Relaxed point defects in Y5Zr3N8 (R-3m)

Each is one defect in a periodic cell, named by the atoms that it adds and removes. Nearby atoms may have rearranged, and its site needn't be the most stable one. Unless it was free, the lattice is the bulk crystal's, which may come from another functional.

One interstitial S atom (N32SY20Zr12), relaxed in r2SCAN with the lattice free:
65
Lattice="6.8069 3.9222 -5.5916 -0.0068 7.856 5.5916 6.7415 -3.8922 5.5329" pbc="T T T"
Y 5.155 4.859 -2.82
N 1.811 0.972 -1.363
N 5.084 0.985 -1.397
N 8.541 0.992 -1.414
N 11.854 1.021 -1.419
N 3.459 3.826 -1.363
N 10.151 3.819 -1.415
N 6.828 3.909 -1.371
N 5.191 6.866 -1.351
N 8.468 6.884 -1.378
N 6.845 9.731 -1.351
Zr 11.717 2.735 -0.079
Zr 5.16 2.944 -0.084
Zr 8.458 2.95 -0.106
Zr 6.834 5.894 -0.083
Zr 1.913 2.816 -0.017
Y 3.448 5.853 -0.036
Zr 5.149 8.8 -0.026
N 6.81 2.016 1.221
N 10.194 1.974 1.215
N 5.178 4.867 1.242
N 8.432 4.879 1.224
N 6.828 7.831 1.218
N 3.413 1.95 1.251
N 11.644 5.05 1.701
Y 5.032 1.015 2.59
Y 8.588 1.005 2.565
Y 6.792 3.941 2.697
Y 5.126 6.861 2.716
Y 8.483 6.875 2.705
Y 3.454 9.778 2.745
Y 6.817 9.789 2.716
Y 1.693 0.963 2.756
Y 3.408 3.933 2.756
Y 10.105 3.933 2.826
Y 1.758 6.843 2.771
Y 11.842 6.941 2.826
S 6.834 -0.025 4.116
N 5.157 3.037 4.176
N 8.431 2.961 4.172
N 6.799 5.844 4.178
N 3.417 5.869 4.221
N 10.173 5.899 4.214
Y 3.473 1.915 5.548
Zr 6.879 2.222 5.513
Zr 1.701 4.871 5.509
Zr 5.063 4.937 5.486
Zr 8.539 4.981 5.498
Zr 3.419 7.796 5.507
Y 6.794 7.85 5.483
Zr 10.151 7.774 5.498
Y 0.043 7.824 5.555
N 5.519 0.734 6.124
N 6.777 -1.963 6.827
N 8.484 0.993 6.827
N 6.776 3.922 6.807
N 3.38 3.995 6.815
N 10.189 3.994 6.8
N 1.762 6.819 6.833
N 5.048 6.831 6.812
N 8.54 6.842 6.807
N 11.831 6.838 6.8
Y 6.72 0.041 8.182
Y 6.812 5.796 8.157
Y 3.371 5.884 8.289
